Relaxed crystal structures

Li3TlCl6 (C2/m), relaxed in r2SCAN+rVV10:
{"group": "C2/m", "cell": {"a": 6.378, "b": 10.997, "c": 6.441, "beta": 110.2}, "sites": [["Tl", "2a", 0, 0, 0], ["Li", "4h", 0, 0.1585, 0.5], ["Li", "2d", 0, 0.5, 0.5], ["Cl", "4i", 0.7589, 0, 0.2501], ["Cl", "8j", 0.248, 0.1612, 0.2718]]}

LiTlBeCl6 (P1), relaxed in r2SCAN+rVV10:
{"group": "P1", "cell": {"a": 6.247, "b": 6.396, "c": 6.082, "alpha": 80.8, "beta": 110.06, "gamma": 120.48}, "sites": [["Tl", "1a", 0, 0, 0], ["Li", "1a", 0.3369, 0.6837, 1.0206], ["Be", "1a", 0.7962, 0.3345, 0.3917], ["Cl", "1a", 0.4427, 0.3319, 0.2985], ["Cl", "1a", 0.7681, 0.0269, 0.2983], ["Cl", "1a", 0.0739, 0.637, 0.2898], ["Cl", "1a", 0.9127, 0.3515, 0.7561], ["Cl", "1a", 0.2713, -0.0015, 0.791], ["Cl", "1a", 0.5709, 0.6698, 0.7938]]}

Li4Tl2BeCl12 (P1), relaxed in r2SCAN+rVV10:
{"group": "P1", "cell": {"a": 6.316, "b": 8.166, "c": 8.141, "alpha": 84.12, "beta": 83.09, "gamma": 82.79}, "sites": [["Tl", "1a", 0, 0, 0], ["Tl", "1a", 0.5275, 0.4845, 0.5353], ["Be", "1a", 0.946, 0.5172, 0.8754], ["Li", "1a", 0.5012, 0.8054, 0.1815], ["Li", "1a", 0.7607, 0.0862, 0.4288], ["Li", "1a", 0.2418, 0.272, 0.2737], ["Li", "1a", 0.2515, 0.8988, 0.6204], ["Cl", "1a", 0.1175, 0.6095, 0.6662], ["Cl", "1a", 0.1278, 0.3109, 0.9738], ["Cl", "1a", 0.6555, 0.4511, 0.8322], ["Cl", "1a", 0.8786, 0.6831, 0.0528], ["Cl", "1a", 0.8822, 0.3571, 0.3972], ["Cl", "1a", 0.3725, 0.5374, 0.2532], ["Cl", "1a", 0.6367, 0.0913, 0.1481], ["Cl", "1a", 0.5992, 0.7901, 0.4843], ["Cl", "1a", 0.134, 0.9723, 0.2994], ["Cl", "1a", 0.3963, 0.1952, 0.5497], ["Cl", "1a", 0.3701, 0.8746, 0.9006], ["Cl", "1a", 0.896, 0.0262, 0.7098]]}

LiTlBeCl6 (P1), relaxed in r2SCAN+rVV10:
{"group": "P1", "cell": {"a": 6.464, "b": 6.501, "c": 5.809, "alpha": 90.1, "beta": 90.25, "gamma": 121.12}, "sites": [["Tl", "1a", 0.975, 0.975, 0.98], ["Li", "1a", 0.3278, 0.6652, 1.0073], ["Be", "1a", 0.3243, 0.3428, 0.4086], ["Cl", "1a", 0.3028, 0.0356, 0.2881], ["Cl", "1a", 0.0245, 0.3272, 0.2809], ["Cl", "1a", 0.6127, 0.6518, 0.2972], ["Cl", "1a", 0.3434, 0.3489, 0.7578], ["Cl", "1a", 0.6468, -0.0002, 0.8004], ["Cl", "1a", 0.0028, 0.6526, 0.7913]]}

NaLi2TlCl6 (C2/m), relaxed in r2SCAN+rVV10:
{"group": "C2/m", "cell": {"a": 6.724, "b": 11.063, "c": 6.45, "beta": 109.8}, "sites": [["Tl", "2a", 0, 0, 0], ["Li", "4h", 0, 0.1589, 0.5], ["Na", "2d", 0, 0.5, 0.5], ["Cl", "4i", 0.7703, 0, 0.2501], ["Cl", "8j", 0.2233, 0.1679, 0.262]]}

Li3TlCl6 (R3), relaxed in r2SCAN+rVV10:
{"group": "R3", "cell": {"a": 6.389, "c": 17.569}, "sites": [["Tl", "3a", 0, 0, 0.161], ["Li", "3a", 0, 0, 0.3535], ["Li", "3a", 0, 0, 0.6515], ["Li", "3a", 0, 0, 0.8527], ["Cl", "9b", 0.3216, 0.0085, 0.2576], ["Cl", "9b", 0.6921, 0.0062, 0.7556]]}

Li3TlCl6 (P-31c), relaxed in r2SCAN+rVV10:
{"group": "P-31c", "cell": {"a": 6.384, "c": 11.95}, "sites": [["Tl", "2c", "1/3", "2/3", 0.25], ["Li", "2a", 0, 0, 0.25], ["Li", "4f", "1/3", "2/3", 0.5387], ["Cl", "12i", 0.3168, 0.3323, 0.3786]]}

Li3TlCl6 (C2), relaxed in r2SCAN+rVV10:
{"group": "C2", "cell": {"a": 6.35, "b": 11.132, "c": 6.357, "beta": 109.56}, "sites": [["Tl", "2a", 0, 0, 0], ["Li", "2a", 0, 0.3279, 0], ["Li", "2b", 0, 0.5057, 0.5], ["Li", "2b", 0, 0.8352, 0.5], ["Cl", "4c", 0.7474, -0.0177, 0.2494], ["Cl", "4c", 0.2484, 0.1643, 0.2501], ["Cl", "4c", 0.2554, 0.8408, 0.2587]]}
